Relaxed structures from a DFT study of S on C's site in SiC (P63mc)

They can include metastable forms and reference structures, such as a clean host or a free molecule. Learned potentials proposed many of the starting structures, and made any amorphous part.

A periodic cell (C199SSi200), relaxed in r2SCAN:
400
Lattice="15.3893 0 0 -7.6947 13.3275 0 0 0 20.1545" pbc="T T T"
Si 6.155 0 -0.001
Si 9.233 0 -0.001
Si 7.694 2.666 -0.001
Si 6.156 5.333 -0.001
Si 9.232 5.333 -0.001
Si -4.618 7.998 -0.001
Si 4.617 7.998 -0.001
Si 7.694 7.997 0
Si -6.156 10.662 0
Si -3.079 10.662 -0.001
Si -0.001 10.662 -0.002
Si 3.078 10.662 -0.001
Si 6.155 10.662 0
C 6.155 0.001 1.888
C 9.233 0.001 1.888
C 1.54 2.665 1.885
C 4.618 2.666 1.885
C 7.694 2.666 1.888
C 10.77 2.666 1.885
C 13.849 2.665 1.885
C -0.001 5.333 1.884
C 3.079 5.332 1.885
C 6.156 5.332 1.888
C 9.232 5.332 1.888
C 12.309 5.332 1.885
C -4.618 7.997 1.889
C -1.541 7.998 1.885
C 1.54 7.998 1.885
C 4.617 7.997 1.889
C 7.694 7.997 1.89
C -6.157 10.662 1.89
C -3.079 10.662 1.889
C -0.001 10.663 1.888
C 3.078 10.662 1.889
C 6.155 10.662 1.89
C -4.617 13.326 1.887
C 4.616 13.326 1.887
C 7.694 13.326 1.887
Si -0.001 1.775 2.507
Si 3.082 1.775 2.508
Si 6.156 1.777 2.516
Si 9.232 1.777 2.516
Si 12.306 1.775 2.508
Si -1.541 4.444 2.507
Si 1.54 4.444 2.507
Si 4.618 4.443 2.514
Si 7.694 4.443 2.518
Si 10.77 4.443 2.514
Si -3.079 7.11 2.516
Si -0.001 7.114 2.508
Si 3.078 7.11 2.516
Si 6.155 7.109 2.52
Si 9.233 7.109 2.52
Si -4.617 9.773 2.52
Si -1.54 9.775 2.517
Si 1.539 9.775 2.517
Si 4.616 9.773 2.52
Si 7.694 9.773 2.52
Si -6.156 12.438 2.517
Si -3.077 12.438 2.517
Si -0.001 12.44 2.516
Si 3.076 12.438 2.517
Si 6.155 12.438 2.517
C -0.001 1.775 4.405
C 3.086 1.772 4.403
C 6.157 1.776 4.412
C 9.231 1.776 4.412
C 12.302 1.772 4.403
C -1.541 4.443 4.403
C 1.54 4.443 4.403
C 4.619 4.441 4.41
C 7.694 4.443 4.414
C 10.769 4.441 4.41
C -3.078 7.109 4.412
C -0.001 7.119 4.401
C 3.077 7.109 4.412
C 6.155 7.108 4.416
C 9.234 7.108 4.416
C -4.617 9.774 4.416
C -1.54 9.776 4.411
C 1.538 9.776 4.411
C 4.616 9.774 4.416
C 7.694 9.773 4.416
C -6.156 12.439 4.415
C -3.077 12.438 4.413
C -0.001 12.442 4.41
C 3.076 12.438 4.413
C 6.155 12.439 4.415
Si 6.157 -0.001 5.036
Si 9.231 -0.001 5.036
Si 1.552 2.659 4.998
Si 4.622 2.665 5.032
Si 7.694 2.666 5.035
Si 10.766 2.665 5.032
Si 13.836 2.659 4.998
Si -0.001 5.348 5.001
Si 3.082 5.332 5.029
Si 6.156 5.332 5.037
Si 9.232 5.332 5.037
Si 12.306 5.332 5.029
Si -4.616 7.997 5.041
Si -1.541 8.001 5.036
Si 1.54 8.001 5.036
Si 4.615 7.997 5.041
Si 7.694 7.996 5.04
Si -6.156 10.66 5.039
Si -3.077 10.661 5.039
Si -0.001 10.666 5.033
Si 3.076 10.661 5.039
Si 6.155 10.66 5.039
Si -4.613 13.323 5.034
Si 4.612 13.323 5.034
Si 7.694 13.324 5.033
C -0.001 -0.001 6.93
C 6.156 0 6.925
C 9.232 0 6.925
C 1.554 2.655 6.898
C 4.619 2.663 6.924
C 7.694 2.664 6.925
C 10.769 2.663 6.924
C 13.834 2.655 6.898
C -0.001 5.347 6.894
C 3.081 5.328 6.917
C 6.155 5.33 6.927
C 9.233 5.33 6.927
C 12.307 5.328 6.917
C -4.614 7.997 6.93
C -1.537 7.998 6.921
C 1.536 7.998 6.921
C 4.613 7.997 6.93
C 7.694 7.996 6.929
C -6.155 10.661 6.928
C -3.076 10.661 6.926
C -0.001 10.669 6.915
C 3.075 10.661 6.926
C 6.154 10.661 6.928
C -4.614 13.325 6.925
C 4.613 13.325 6.925
Si -0.001 3.554 7.32
Si 1.544 0.877 7.549
Si 13.844 0.877 7.549
Si 3.09 3.557 7.547
Si 12.299 3.557 7.547
Si 4.621 0.885 7.557
Si 7.694 0.888 7.559
Si 10.767 0.885 7.557
Si 6.159 3.555 7.557
Si 9.229 3.555 7.557
Si -1.551 6.225 7.553
Si 1.55 6.225 7.553
Si 4.618 6.221 7.56
Si 7.694 6.22 7.559
Si 10.77 6.221 7.56
Si -3.073 8.885 7.574
Si -0.001 8.897 7.557
Si 3.072 8.885 7.574
Si 6.153 8.882 7.562
Si 9.235 8.882 7.562
Si -4.613 11.544 7.559
Si -1.537 11.55 7.559
Si 1.536 11.55 7.559
Si 4.612 11.544 7.559
Si 7.694 11.543 7.56
C -1.6 6.238 9.424
C 1.599 6.238 9.424
C -0.001 8.93 9.434
C 1.555 0.853 9.452
C 4.622 0.885 9.455
C 7.694 0.89 9.454
C 10.766 0.885 9.455
C 13.833 0.853 9.452
C 3.108 3.547 9.452
C 12.28 3.547 9.452
S -0.001 3.62 9.487
C 6.164 3.556 9.453
C 9.224 3.556 9.453
C 4.62 6.217 9.454
C 7.694 6.219 9.454
C 10.768 6.217 9.454
C -3.07 8.891 9.464
C 3.069 8.891 9.464
C 6.154 8.882 9.455
C 9.234 8.882 9.455
C -4.613 11.539 9.453
C 4.612 11.539 9.453
C 7.694 11.546 9.455
C -1.541 11.557 9.454
C 1.54 11.557 9.454
Si 4.649 2.658 10.084
Si 7.694 2.664 10.08
Si 10.739 2.658 10.084
Si -3.084 5.339 10.083
Si 3.083 5.339 10.083
Si 6.157 5.336 10.08
Si 9.231 5.336 10.08
Si -4.605 8.001 10.079
Si -1.49 7.999 10.116
Si 1.489 7.999 10.116
Si 4.604 8.001 10.079
Si 7.694 7.995 10.079
Si -3.073 10.654 10.08
Si -0.001 10.674 10.077
Si 3.071 10.654 10.08
Si 6.152 10.654 10.079
Si 9.237 10.654 10.079
Si -4.591 13.295 10.083
Si -1.535 13.323 10.081
Si 1.534 13.323 10.081
Si 4.59 13.295 10.083
Si 7.694 13.31 10.087
Si 1.744 2.539 10.164
Si 13.644 2.539 10.163
Si -0.001 5.954 10.312
C 6.157 0.002 11.97
C 9.231 0.002 11.97
C 1.559 2.648 11.994
C 13.829 2.648 11.994
C 4.624 2.665 11.972
C 7.694 2.666 11.968
C 10.764 2.665 11.972
C -3.076 5.332 11.969
C -0.001 5.302 12.042
C 3.075 5.332 11.969
C 6.156 5.33 11.968
C 9.232 5.33 11.968
C -1.576 8.029 11.999
C 1.575 8.029 12
C 4.622 7.996 11.968
C 7.694 7.996 11.967
C 10.767 7.996 11.968
C -6.155 10.66 11.968
C -3.08 10.671 11.97
C -0.001 10.665 11.971
C 3.079 10.671 11.97
C 6.154 10.66 11.968
C -4.612 13.323 11.971
C 4.611 13.323 11.971
C 7.694 13.324 11.969
Si -0.001 7.141 12.535
Si -0.001 1.768 12.606
Si 3.103 1.761 12.621
Si 6.161 1.776 12.603
Si 9.227 1.776 12.603
Si 12.285 1.761 12.621
Si -1.541 4.442 12.612
Si 1.54 4.442 12.612
Si 4.617 4.445 12.6
Si 7.694 4.444 12.599
Si 10.771 4.445 12.6
Si -3.082 7.123 12.607
Si 3.081 7.123 12.607
Si 6.156 7.109 12.595
Si 9.233 7.109 12.595
Si -4.611 9.771 12.598
Si -1.549 9.783 12.611
Si 1.548 9.783 12.611
Si 4.61 9.771 12.598
Si 7.694 9.772 12.597
Si -6.152 12.432 12.601
Si -3.073 12.436 12.601
Si -0.001 12.437 12.6
Si 3.072 12.436 12.601
Si 6.151 12.432 12.601
C -0.001 1.778 14.494
C 3.082 1.774 14.505
C 6.156 1.778 14.497
C 9.232 1.778 14.497
C 12.306 1.774 14.505
C -1.545 4.441 14.502
C 1.544 4.441 14.502
C 4.618 4.442 14.495
C 7.694 4.443 14.494
C 10.771 4.442 14.495
C -3.08 7.107 14.501
C -0.001 7.122 14.484
C 3.079 7.107 14.501
C 6.156 7.109 14.493
C 9.233 7.109 14.493
C -4.616 9.774 14.495
C -1.538 9.783 14.505
C 1.537 9.783 14.505
C 4.615 9.774 14.495
C 7.694 9.774 14.493
C -6.156 12.439 14.495
C -3.078 12.44 14.497
C -0.001 12.443 14.497
C 3.077 12.44 14.497
C 6.154 12.439 14.495
Si 6.156 0 15.119
Si 9.232 0 15.119
Si -1.541 2.668 15.121
Si 1.54 2.668 15.121
Si 4.621 2.668 15.122
Si 7.694 2.667 15.119
Si 10.767 2.668 15.122
Si -0.001 5.347 15.105
Si 3.079 5.333 15.121
Si 6.156 5.333 15.116
Si 9.233 5.333 15.116
Si 12.309 5.333 15.121
Si -4.616 7.996 15.117
Si -1.532 7.998 15.112
Si 1.531 7.998 15.112
Si 4.615 7.996 15.117
Si 7.694 7.996 15.115
Si -6.155 10.66 15.116
Si -3.077 10.662 15.12
Si -0.001 10.666 15.123
Si 3.076 10.662 15.12
Si 6.154 10.66 15.116
Si -7.695 13.326 15.118
Si -4.615 13.324 15.122
Si 4.614 13.324 15.122
C -0.001 0 17.006
C 3.077 -0.001 17.009
C 6.155 0.001 17.008
C 9.233 0.001 17.008
C 12.311 -0.001 17.009
C -1.54 2.665 17.008
C 1.539 2.665 17.008
C 4.617 2.666 17.009
C 7.694 2.667 17.007
C 10.771 2.666 17.009
C -0.001 5.333 17.002
C 3.079 5.331 17.01
C 6.156 5.332 17.006
C 9.233 5.332 17.006
C 12.31 5.331 17.01
C -4.619 7.998 17.007
C -1.541 7.999 17.007
C 1.54 7.999 17.007
C 4.617 7.998 17.007
C 7.694 7.997 17.006
C -6.156 10.662 17.006
C -3.08 10.664 17.009
C -0.001 10.665 17.012
C 3.079 10.664 17.009
C 6.155 10.662 17.006
Si 1.538 0.888 17.636
Si 4.617 0.889 17.637
Si 7.694 0.889 17.637
Si 10.771 0.889 17.637
Si 13.85 0.888 17.636
Si -0.001 3.558 17.632
Si 3.078 3.556 17.636
Si 6.156 3.556 17.636
Si 9.232 3.556 17.636
Si 12.31 3.556 17.636
Si -1.539 6.222 17.633
Si 1.538 6.222 17.633
Si 4.617 6.221 17.636
Si 7.694 6.221 17.635
Si 10.771 6.221 17.636
Si -3.078 8.885 17.635
Si -0.001 8.885 17.635
Si 3.077 8.885 17.635
Si 6.155 8.885 17.636
Si 9.233 8.885 17.636
Si -4.618 11.549 17.637
Si 4.616 11.549 17.637
Si 7.694 11.55 17.635
Si -1.54 11.551 17.638
Si 1.539 11.551 17.638
C 1.538 0.888 19.531
C 4.616 0.889 19.531
C 7.694 0.889 19.532
C 10.772 0.889 19.531
C 13.85 0.888 19.531
C -0.001 3.555 19.529
C 3.078 3.554 19.531
C 6.156 3.555 19.531
C 9.232 3.555 19.531
C 12.311 3.554 19.531
C -1.54 6.22 19.529
C 1.539 6.22 19.529
C 4.618 6.221 19.531
C 7.694 6.221 19.531
C 10.771 6.221 19.531
C -3.08 8.886 19.531
C -0.001 8.886 19.531
C 3.079 8.886 19.531
C 6.156 8.886 19.532
C 9.232 8.886 19.532
C -4.618 11.55 19.532
C -1.54 11.551 19.533
C 1.539 11.551 19.533
C 4.617 11.55 19.532
C 7.694 11.55 19.531
Si -1.54 2.666 20.149
Si 1.539 2.666 20.149
Si -3.079 5.333 20.15
Si -0.001 5.333 20.148
Si 3.078 5.333 20.15
Si -0.001 -0.001 20.151
Si 3.077 -0.001 20.152
Si 12.311 -0.001 20.152
Si 4.617 2.666 20.151
Si 10.771 2.666 20.151
Si -1.54 7.998 20.15
Si 1.539 7.998 20.15
